Relaxed structures from a DFT study of the etch step (*O)3Si(OH) + HCl(g) → (*O)2SiCl(OH) + *OH (HCl breaking the Si-O back bond) on amorphous SiO2 with 4.1 OH per nm²

They can include metastable forms and reference structures, such as a clean host or a free molecule. Learned potentials proposed many of the starting structures, and made any amorphous part.

A slab (ClH13O60Si29), relaxed in r2SCAN+rVV10 with the first 34 atoms held:
103
Lattice="12.0481 0 0 -0.1842 12.0409 0 0 0 25" pbc="T T F"
H 6.495 8.504 6
H 1.397 2.37 6.221
H 5.891 4.253 6.189
H 11.44 11.547 6.235
O 0.269 11.591 6.618
O 0.771 2.226 6.933
O 8.161 3.645 7.092
H 10.633 4.226 7.212
Si 6.606 3.958 7.436
Si 6.571 8.685 7.449
Si 0.771 0.764 7.654
O 7.192 10.182 7.744
H 2.94 4.14 7.884
Si 9.444 3.98 8.027
O 5.941 2.668 8.148
O 7.549 7.546 8.092
O 5.076 8.57 8.086
O 2.237 0.405 8.21
O 6.488 5.182 8.481
O 9.145 0.083 8.704
O 11.695 0.874 8.784
O 9.067 5.368 8.81
O 3.884 10.753 8.875
O 9.703 2.679 8.951
Si 7.654 6.183 8.968
Si 7.948 10.878 9.001
Si 3.326 0.06 9.347
Si 10.2 1.178 9.301
Si 4.285 9.267 9.312
O 8.806 9.659 9.647
O 2.968 8.441 9.835
O 6.863 11.426 10.101
O 5.329 9.28 10.562
O 2.308 11.819 10.685
Si 3.011 4.294 9.329
O 3.002 5.889 9.467
O 4.472 1.165 9.662
Si 5.362 2.518 9.666
O 4.385 3.752 9.986
O 1.81 3.57 10.144
O 7.341 6.416 10.544
Si 2.84 7.021 10.576
O 6.53 2.637 10.804
O 10.349 1.087 10.901
Si 9.194 9.483 11.216
O 1.398 6.79 11.281
O 10.686 9.999 11.473
O 11.749 3.255 11.559
O 4.126 7.033 11.581
O 9.064 3.19 11.736
Si 1.317 3.3 11.668
O 9.007 7.973 11.734
Si 7.104 11.498 11.707
Si 10.463 2.355 11.91
Si 4.957 8.402 11.912
O 7.964 0.873 12.033
Si 7.634 2.449 11.975
Si 7.663 7.093 11.971
Si 2.007 0.28 12.139
O 8.171 10.368 12.1
O 1.975 1.912 12.222
O 0.32 11.805 12.338
O 6.404 7.994 12.484
O 1.719 4.567 12.622
Si 1.166 6.101 12.741
O 5.853 11.37 12.732
Si 11.45 10.566 12.777
O 3.986 9.259 12.872
O 7.954 6.083 13.197
O 11.697 6.099 13.326
O 0.275 9.318 13.305
O 2.733 11.598 13.27
O 10.682 1.823 13.41
O 7.205 2.792 13.507
O 1.941 7.146 13.729
O 10.399 11.194 13.857
Si 3.344 10.262 13.97
Si 1.134 8.429 14.36
Si 5.908 11.365 14.383
Si 10.351 0.649 14.469
O 8.769 0.856 14.814
Si 7.472 1.846 14.815
Si 8.152 6.497 14.766
O 6.224 0.832 14.944
Si 11.318 6.374 14.911
O 2.269 9.459 14.888
O 7.135 10.426 14.904
O 4.543 10.735 14.936
H 8.002 10.849 14.892
H 7.349 8.716 14.988
O 9.731 6.561 15.058
O 7.363 7.785 15.273
O 0.051 7.753 15.361
O 7.464 5.325 15.705
O 11.276 0.729 15.777
O 11.856 5.144 15.796
H 7.505 3.804 15.913
O 7.625 2.826 16.099
H 11.255 4.614 16.335
H 6.802 5.707 16.291
H 11.121 1.443 16.411
H 8.904 2.896 16.925
Cl 10.065 3.094 17.617

A slab (ClH13O60Si29), relaxed in r2SCAN+rVV10 with the first 34 atoms held:
103
Lattice="12.0481 0 0 -0.1842 12.0409 0 0 0 25" pbc="T T F"
H 6.495 8.504 6
H 1.397 2.37 6.221
H 5.891 4.253 6.189
H 11.44 11.547 6.235
O 0.269 11.591 6.618
O 0.771 2.226 6.933
O 8.161 3.645 7.092
H 10.633 4.226 7.212
Si 6.606 3.958 7.436
Si 6.571 8.685 7.449
Si 0.771 0.764 7.654
O 7.192 10.182 7.744
H 2.94 4.14 7.884
Si 9.444 3.98 8.027
O 5.941 2.668 8.148
O 7.549 7.546 8.092
O 5.076 8.57 8.086
O 2.237 0.405 8.21
O 6.488 5.182 8.481
O 9.145 0.083 8.704
O 11.695 0.874 8.784
O 9.067 5.368 8.81
O 3.884 10.753 8.875
O 9.703 2.679 8.951
Si 7.654 6.183 8.968
Si 7.948 10.878 9.001
Si 3.326 0.06 9.347
Si 10.2 1.178 9.301
Si 4.285 9.267 9.312
O 8.806 9.659 9.647
O 2.968 8.441 9.835
O 6.863 11.426 10.101
O 5.329 9.28 10.562
O 2.308 11.819 10.685
Si 3.013 4.296 9.331
O 3.011 5.892 9.458
O 4.473 1.163 9.661
Si 5.363 2.516 9.668
O 4.387 3.75 9.988
O 1.81 3.586 10.154
O 7.311 6.428 10.529
Si 2.847 7.019 10.573
O 6.525 2.617 10.818
O 10.329 1.086 10.903
Si 9.202 9.468 11.213
O 1.406 6.782 11.278
O 11.732 3.258 11.542
O 10.685 9.995 11.492
O 4.137 7.025 11.571
Si 1.301 3.309 11.672
O 8.997 7.958 11.715
Si 7.102 11.479 11.702
O 9.041 3.17 11.779
Si 10.456 2.352 11.918
Si 4.959 8.397 11.91
Si 7.609 2.436 12.009
Si 7.652 7.079 11.961
Si 2.008 0.281 12.142
O 7.932 0.855 12.089
O 8.184 10.361 12.104
O 1.958 1.914 12.22
O 0.327 11.793 12.364
O 6.407 7.998 12.494
O 1.69 4.571 12.639
O 5.851 11.282 12.708
Si 1.166 6.12 12.75
Si 11.429 10.575 12.805
O 3.964 9.25 12.851
O 7.933 6.018 13.133
O 11.705 6.15 13.34
O 2.759 11.613 13.268
O 10.719 1.817 13.407
O 0.24 9.326 13.351
O 7.143 2.773 13.539
O 1.959 7.174 13.713
O 10.354 11.225 13.858
Si 3.35 10.261 13.958
Si 1.154 8.445 14.37
H 7.974 10.269 14.355
Si 5.946 11.218 14.352
Si 10.346 0.683 14.494
Si 8.258 6.364 14.706
O 9.694 7.122 14.746
Si 7.394 1.804 14.826
O 7.138 10.227 14.837
O 6.247 0.685 14.913
O 8.806 1.03 14.901
Si 11.202 6.56 14.864
O 2.272 9.487 14.888
O 4.562 10.665 14.938
H 7.004 8.19 15.188
O 7.102 7.25 15.389
O 0.125 7.763 15.412
O 8.486 4.993 15.531
O 11.3 0.734 15.784
H 7.757 4.412 15.785
O 11.329 5.301 15.857
H 10.503 4.856 16.09
O 7.23 2.727 16.183
H 11.125 1.405 16.454
H 6.448 2.537 16.71
H 8.804 2.771 17.25
Cl 9.925 2.88 17.899

A slab (ClH13O60Si29), relaxed in r2SCAN+rVV10 with the first 34 atoms held:
103
Lattice="12.0481 0 0 -0.1842 12.0409 0 0 0 25" pbc="T T F"
H 6.495 8.504 6
H 1.397 2.37 6.221
H 5.891 4.253 6.189
H 11.44 11.547 6.235
O 0.269 11.591 6.618
O 0.771 2.226 6.933
O 8.161 3.645 7.092
H 10.633 4.226 7.212
Si 6.606 3.958 7.436
Si 6.571 8.685 7.449
Si 0.771 0.764 7.654
O 7.192 10.182 7.744
H 2.94 4.14 7.884
Si 9.444 3.98 8.027
O 5.941 2.668 8.148
O 7.549 7.546 8.092
O 5.076 8.57 8.086
O 2.237 0.405 8.21
O 6.488 5.182 8.481
O 9.145 0.083 8.704
O 11.695 0.874 8.784
O 9.067 5.368 8.81
O 3.884 10.753 8.875
O 9.703 2.679 8.951
Si 7.654 6.183 8.968
Si 7.948 10.878 9.001
Si 3.326 0.06 9.347
Si 10.2 1.178 9.301
Si 4.285 9.267 9.312
O 8.806 9.659 9.647
O 2.968 8.441 9.835
O 6.863 11.426 10.101
O 5.329 9.28 10.562
O 2.308 11.819 10.685
Si 3.012 4.295 9.329
O 2.998 5.89 9.465
O 4.47 1.167 9.662
Si 5.363 2.519 9.667
O 4.386 3.754 9.985
O 1.812 3.575 10.147
O 7.34 6.412 10.544
Si 2.842 7.022 10.576
O 6.527 2.636 10.808
O 10.354 1.093 10.901
Si 9.194 9.479 11.217
O 1.401 6.79 11.287
O 11.741 3.272 11.548
O 10.683 9.997 11.491
O 4.128 7.03 11.578
O 9.055 3.195 11.74
Si 1.31 3.304 11.666
O 9.005 7.969 11.73
Si 7.107 11.5 11.705
Si 10.458 2.368 11.902
Si 4.959 8.4 11.91
O 7.969 0.875 12.021
Si 7.627 2.449 11.985
Si 7.662 7.086 11.975
Si 2.01 0.279 12.141
O 8.176 10.37 12.101
O 1.958 1.911 12.221
O 0.33 11.789 12.357
O 6.407 7.998 12.479
O 1.709 4.567 12.631
Si 1.17 6.105 12.747
O 5.859 11.364 12.73
Si 11.444 10.562 12.797
O 3.979 9.258 12.859
O 7.943 6.081 13.206
O 11.699 6.109 13.336
O 0.256 9.307 13.334
O 2.751 11.609 13.269
O 10.699 1.836 13.399
O 7.191 2.781 13.513
O 1.948 7.15 13.731
O 10.397 11.201 13.879
Si 3.361 10.269 13.962
Si 1.158 8.439 14.37
Si 5.926 11.342 14.381
Si 10.334 0.671 14.455
O 8.758 0.872 14.778
Si 7.442 1.843 14.834
Si 8.159 6.526 14.77
H 8.035 10.723 14.752
O 6.215 0.802 14.949
Si 11.28 6.469 14.884
O 9.731 6.856 14.941
O 2.282 9.476 14.886
O 7.143 10.385 14.888
O 4.562 10.71 14.935
H 7.219 8.648 15.024
O 7.219 7.71 15.28
O 0.108 7.761 15.409
O 11.264 0.786 15.768
O 11.623 5.16 15.782
O 7.761 5.289 15.764
H 7.767 3.707 15.977
O 7.496 2.769 16.148
H 11.356 1.643 16.188
H 6.957 5.466 16.277
H 11.87 5.305 16.697
H 5.987 3.393 16.959
Cl 5.13 4.294 17.371

A slab (ClH13O60Si29), relaxed in r2SCAN+rVV10 with the first 34 atoms held:
103
Lattice="12.0481 0 0 -0.1842 12.0409 0 0 0 25" pbc="T T F"
H 6.495 8.504 6
H 1.397 2.37 6.221
H 5.891 4.253 6.189
H 11.44 11.547 6.235
O 0.269 11.591 6.618
O 0.771 2.226 6.933
O 8.161 3.645 7.092
H 10.633 4.226 7.212
Si 6.606 3.958 7.436
Si 6.571 8.685 7.449
Si 0.771 0.764 7.654
O 7.192 10.182 7.744
H 2.94 4.14 7.884
Si 9.444 3.98 8.027
O 5.941 2.668 8.148
O 7.549 7.546 8.092
O 5.076 8.57 8.086
O 2.237 0.405 8.21
O 6.488 5.182 8.481
O 9.145 0.083 8.704
O 11.695 0.874 8.784
O 9.067 5.368 8.81
O 3.884 10.753 8.875
O 9.703 2.679 8.951
Si 7.654 6.183 8.968
Si 7.948 10.878 9.001
Si 3.326 0.06 9.347
Si 10.2 1.178 9.301
Si 4.285 9.267 9.312
O 8.806 9.659 9.647
O 2.968 8.441 9.835
O 6.863 11.426 10.101
O 5.329 9.28 10.562
O 2.308 11.819 10.685
Si 2.95 4.268 9.352
O 2.985 5.867 9.498
Si 5.347 2.513 9.644
O 4.48 1.146 9.655
O 4.316 3.698 10
O 1.711 3.593 10.184
O 7.344 6.467 10.53
O 6.603 2.647 10.64
Si 2.866 7.022 10.588
O 10.256 1.041 10.904
Si 9.275 9.531 11.195
O 1.452 6.8 11.347
O 10.824 9.887 11.395
O 4.163 7.047 11.58
Si 1.27 3.256 11.721
Si 7.163 11.555 11.712
O 11.711 3.07 11.778
O 9.003 8.05 11.764
O 9.034 3.144 11.902
Si 4.983 8.415 11.918
Si 10.362 2.203 12.038
Si 7.5 2.567 11.989
Si 7.708 7.106 11.955
Si 2.039 0.285 12.141
O 8.395 10.572 12.057
O 7.74 0.982 12.182
O 2.03 1.907 12.235
O 0.347 11.794 12.287
O 6.441 8.002 12.514
O 1.678 4.532 12.667
Si 11.638 10.429 12.676
Si 1.214 6.087 12.786
O 5.993 11.13 12.76
O 4.052 9.251 12.934
O 8.032 6.031 13.093
O 0.613 9.241 13.072
O 6.673 3.248 13.177
O 2.767 11.604 13.267
O 11.738 6.153 13.352
O 10.419 1.494 13.482
O 2.035 7.056 13.825
H 7.189 3.592 13.927
O 10.677 10.883 13.905
H 6.926 8.965 13.952
Si 3.43 10.318 13.994
Si 1.29 8.437 14.312
Si 6.141 10.949 14.383
Si 10.792 0.347 14.55
Si 8.324 6.042 14.69
O 6.962 9.573 14.712
Si 11.315 6.554 14.893
O 2.367 9.486 14.918
O 4.622 10.857 14.938
O 8.353 4.455 15.041
O 9.732 6.804 14.961
O 7.105 0.122 15.096
O 0.179 0.774 15.179
O 0.093 7.923 15.287
O 7.166 6.759 15.553
H 7.101 7.721 15.582
O 9.671 0.298 15.707
H 8.454 4.137 15.942
O 11.627 5.36 15.94
H 0.49 0.313 15.96
H 0.482 5.084 16.104
Si 8.182 0.254 16.299
H 8.03 10.227 17.114
Cl 7.801 1.99 17.293
O 7.833 11.123 17.4

A slab (ClH13O60Si29), relaxed in r2SCAN+rVV10 with the first 34 atoms held:
103
Lattice="12.0481 0 0 -0.1842 12.0409 0 0 0 25" pbc="T T F"
H 6.495 8.504 6
H 1.397 2.37 6.221
H 5.891 4.253 6.189
H 11.44 11.547 6.235
O 0.269 11.591 6.618
O 0.771 2.226 6.933
O 8.161 3.645 7.092
H 10.633 4.226 7.212
Si 6.606 3.958 7.436
Si 6.571 8.685 7.449
Si 0.771 0.764 7.654
O 7.192 10.182 7.744
H 2.94 4.14 7.884
Si 9.444 3.98 8.027
O 5.941 2.668 8.148
O 7.549 7.546 8.092
O 5.076 8.57 8.086
O 2.237 0.405 8.21
O 6.488 5.182 8.481
O 9.145 0.083 8.704
O 11.695 0.874 8.784
O 9.067 5.368 8.81
O 3.884 10.753 8.875
O 9.703 2.679 8.951
Si 7.654 6.183 8.968
Si 7.948 10.878 9.001
Si 3.326 0.06 9.347
Si 10.2 1.178 9.301
Si 4.285 9.267 9.312
O 8.806 9.659 9.647
O 2.968 8.441 9.835
O 6.863 11.426 10.101
O 5.329 9.28 10.562
O 2.308 11.819 10.685
Si 2.952 4.265 9.351
O 2.967 5.865 9.49
Si 5.349 2.515 9.646
O 4.478 1.15 9.658
O 4.323 3.705 9.999
O 1.724 3.575 10.189
O 7.355 6.468 10.524
O 6.603 2.639 10.648
Si 2.862 7.019 10.583
O 10.266 1.037 10.905
Si 9.268 9.531 11.197
O 1.448 6.795 11.345
O 10.81 9.919 11.401
O 4.162 7.031 11.565
Si 1.287 3.243 11.728
Si 7.152 11.564 11.708
O 11.727 3.056 11.787
O 9.007 8.054 11.769
O 9.048 3.147 11.896
Si 4.993 8.394 11.91
Si 10.371 2.201 12.038
Si 7.514 2.569 11.989
Si 7.699 7.113 11.951
O 8.363 10.551 12.075
Si 2.066 0.272 12.156
O 7.771 0.982 12.173
O 2.048 1.897 12.25
O 0.375 11.783 12.339
O 6.436 7.986 12.495
O 1.687 4.526 12.669
Si 11.628 10.43 12.693
Si 1.216 6.08 12.783
O 5.971 11.187 12.76
O 4.033 9.231 12.901
O 8.045 6.025 13.069
O 0.575 9.223 13.092
O 6.698 3.24 13.189
O 2.814 11.598 13.278
O 11.742 6.14 13.356
O 10.421 1.498 13.489
O 2.038 7.051 13.819
H 7.208 3.626 13.922
O 10.637 10.884 13.905
Si 3.447 10.28 13.985
H 7.903 9.681 14.168
Si 1.283 8.421 14.318
Si 6.149 11.002 14.377
Si 10.733 0.342 14.563
Si 8.295 6.116 14.67
O 7.106 9.72 14.714
Si 11.294 6.55 14.887
O 9.721 6.857 14.93
O 2.363 9.475 14.909
O 4.663 10.737 14.952
O 6.962 0.265 15.105
O 8.3 4.543 15.076
O 0.089 0.748 15.269
O 0.102 7.896 15.303
H 7.036 7.854 15.34
O 7.141 6.9 15.47
O 9.552 0.284 15.664
O 11.551 5.341 15.934
H 0.375 0.239 16.03
H 8.416 4.241 15.98
H 0.382 4.974 16.034
Si 8.08 0.389 16.272
Cl 7.791 2.201 17.185
O 7.78 11.28 17.402
H 7.033 11.295 18.002

A slab (ClH13O60Si29), relaxed in r2SCAN+rVV10 with the first 34 atoms held:
103
Lattice="12.0481 0 0 -0.1842 12.0409 0 0 0 25" pbc="T T F"
H 6.495 8.504 6
H 1.397 2.37 6.221
H 5.891 4.253 6.189
H 11.44 11.547 6.235
O 0.269 11.591 6.618
O 0.771 2.226 6.933
O 8.161 3.645 7.092
H 10.633 4.226 7.212
Si 6.606 3.958 7.436
Si 6.571 8.685 7.449
Si 0.771 0.764 7.654
O 7.192 10.182 7.744
H 2.94 4.14 7.884
Si 9.444 3.98 8.027
O 5.941 2.668 8.148
O 7.549 7.546 8.092
O 5.076 8.57 8.086
O 2.237 0.405 8.21
O 6.488 5.182 8.481
O 9.145 0.083 8.704
O 11.695 0.874 8.784
O 9.067 5.368 8.81
O 3.884 10.753 8.875
O 9.703 2.679 8.951
Si 7.654 6.183 8.968
Si 7.948 10.878 9.001
Si 3.326 0.06 9.347
Si 10.2 1.178 9.301
Si 4.285 9.267 9.312
O 8.806 9.659 9.647
O 2.968 8.441 9.835
O 6.863 11.426 10.101
O 5.329 9.28 10.562
O 2.308 11.819 10.685
Si 2.943 4.27 9.35
O 2.967 5.868 9.495
Si 5.343 2.518 9.643
O 4.478 1.149 9.658
O 4.309 3.701 9.998
O 1.707 3.59 10.184
O 7.353 6.476 10.524
O 6.593 2.661 10.646
Si 2.86 7.023 10.588
O 10.25 1.039 10.905
Si 9.29 9.538 11.19
O 1.445 6.802 11.348
O 10.848 9.873 11.386
O 4.154 7.041 11.577
Si 1.266 3.255 11.72
Si 7.178 11.543 11.713
O 11.705 3.07 11.778
O 8.996 8.07 11.766
O 9.022 3.131 11.909
Si 4.991 8.404 11.917
Si 10.357 2.203 12.034
Si 7.482 2.572 11.998
Si 7.7 7.125 11.952
O 8.46 10.628 12.038
Si 2.045 0.283 12.143
O 7.681 0.983 12.202
O 2.026 1.907 12.238
O 0.355 11.788 12.299
O 6.426 7.977 12.511
O 1.669 4.53 12.67
Si 11.648 10.417 12.673
Si 1.211 6.088 12.785
O 6.052 11.039 12.781
O 4.03 9.244 12.911
O 8.068 6.023 13.056
O 0.621 9.233 13.079
O 6.67 3.264 13.192
O 2.779 11.609 13.274
O 11.736 6.154 13.355
O 10.42 1.495 13.482
O 2.037 7.047 13.83
H 7.184 3.624 13.933
O 10.688 10.874 13.909
Si 3.434 10.305 13.98
Si 1.295 8.428 14.319
Si 6.164 10.939 14.401
Si 10.792 0.341 14.536
Si 8.304 6.099 14.657
Si 11.299 6.56 14.889
O 2.371 9.484 14.92
O 7.027 9.623 14.854
O 4.638 10.82 14.93
O 9.723 6.839 14.962
O 7.049 0.201 15.076
O 8.321 4.527 15.084
H 6.902 7.764 15.122
O 0.16 0.775 15.203
O 0.097 7.916 15.293
O 7.123 6.871 15.432
O 9.642 0.306 15.676
H 7.486 9.732 15.7
H 0.555 0.19 15.851
O 11.589 5.352 15.932
H 8.542 4.254 15.977
H 0.408 4.944 15.959
Si 8.157 0.327 16.245
O 7.871 11.081 17.247
Cl 7.791 2.038 17.289
H 7.191 11.082 17.924

A slab (ClH13O60Si29), relaxed in r2SCAN+rVV10 with the first 34 atoms held:
103
Lattice="12.0481 0 0 -0.1842 12.0409 0 0 0 25" pbc="T T F"
H 6.495 8.504 6
H 1.397 2.37 6.221
H 5.891 4.253 6.189
H 11.44 11.547 6.236
O 0.269 11.59 6.618
O 0.771 2.226 6.933
O 8.161 3.645 7.092
H 10.634 4.226 7.212
Si 6.606 3.958 7.436
Si 6.571 8.685 7.449
Si 0.771 0.764 7.654
O 7.192 10.182 7.744
H 2.94 4.14 7.884
Si 9.444 3.98 8.027
O 5.941 2.668 8.148
O 7.549 7.546 8.092
O 5.076 8.57 8.086
O 2.237 0.405 8.21
O 6.488 5.182 8.481
O 9.145 0.083 8.704
O 11.695 0.874 8.784
O 9.067 5.368 8.81
O 3.884 10.753 8.875
O 9.703 2.679 8.951
Si 7.654 6.183 8.968
Si 7.948 10.878 9
Si 3.326 0.06 9.346
Si 10.2 1.178 9.301
Si 4.285 9.267 9.312
O 8.806 9.659 9.647
O 2.968 8.441 9.835
O 6.863 11.426 10.101
O 5.329 9.28 10.562
O 2.308 11.819 10.685
Si 2.947 4.266 9.351
O 2.979 5.866 9.494
Si 5.347 2.514 9.645
O 4.48 1.147 9.655
O 4.314 3.698 10
O 1.709 3.59 10.183
O 7.347 6.465 10.53
O 6.601 2.651 10.642
Si 2.862 7.02 10.584
O 10.257 1.041 10.905
Si 9.276 9.533 11.196
O 1.449 6.798 11.344
O 10.826 9.883 11.397
O 4.159 7.043 11.576
Si 1.272 3.253 11.722
Si 7.164 11.556 11.713
O 11.712 3.067 11.786
O 8.999 8.054 11.764
O 9.035 3.143 11.903
Si 4.98 8.41 11.913
Si 10.362 2.201 12.041
Si 7.499 2.571 11.99
Si 7.709 7.106 11.955
Si 2.041 0.282 12.142
O 8.403 10.583 12.054
O 7.734 0.986 12.185
O 2.032 1.905 12.236
O 0.35 11.79 12.291
O 6.434 7.991 12.509
O 1.686 4.53 12.665
Si 11.639 10.424 12.679
Si 1.221 6.085 12.784
O 5.998 11.129 12.764
O 4.052 9.249 12.93
O 8.037 6.037 13.096
O 0.612 9.236 13.077
O 6.678 3.254 13.181
O 2.772 11.604 13.269
O 11.749 6.149 13.357
O 10.415 1.491 13.487
O 2.047 7.056 13.819
H 7.198 3.612 13.921
O 10.678 10.881 13.907
H 6.863 8.906 13.96
Si 3.435 10.316 13.992
Si 1.298 8.433 14.313
Si 6.151 10.917 14.384
Si 10.795 0.344 14.551
Si 8.334 6.058 14.692
O 6.953 9.538 14.695
Si 11.327 6.55 14.898
O 2.373 9.485 14.918
O 4.627 10.848 14.94
O 8.355 4.469 15.037
O 9.748 6.807 14.961
O 7.107 0.08 15.127
O 0.184 0.773 15.177
O 0.112 7.913 15.297
O 7.188 6.792 15.555
O 9.683 0.3 15.721
H 7.208 7.752 15.656
H 0.507 0.288 15.938
H 8.449 4.148 15.937
O 11.634 5.349 15.941
H 0.489 5.071 16.098
Si 8.198 0.274 16.302
Cl 7.769 2.069 17.203
O 7.959 11.15 17.421
H 7.237 11.15 18.051
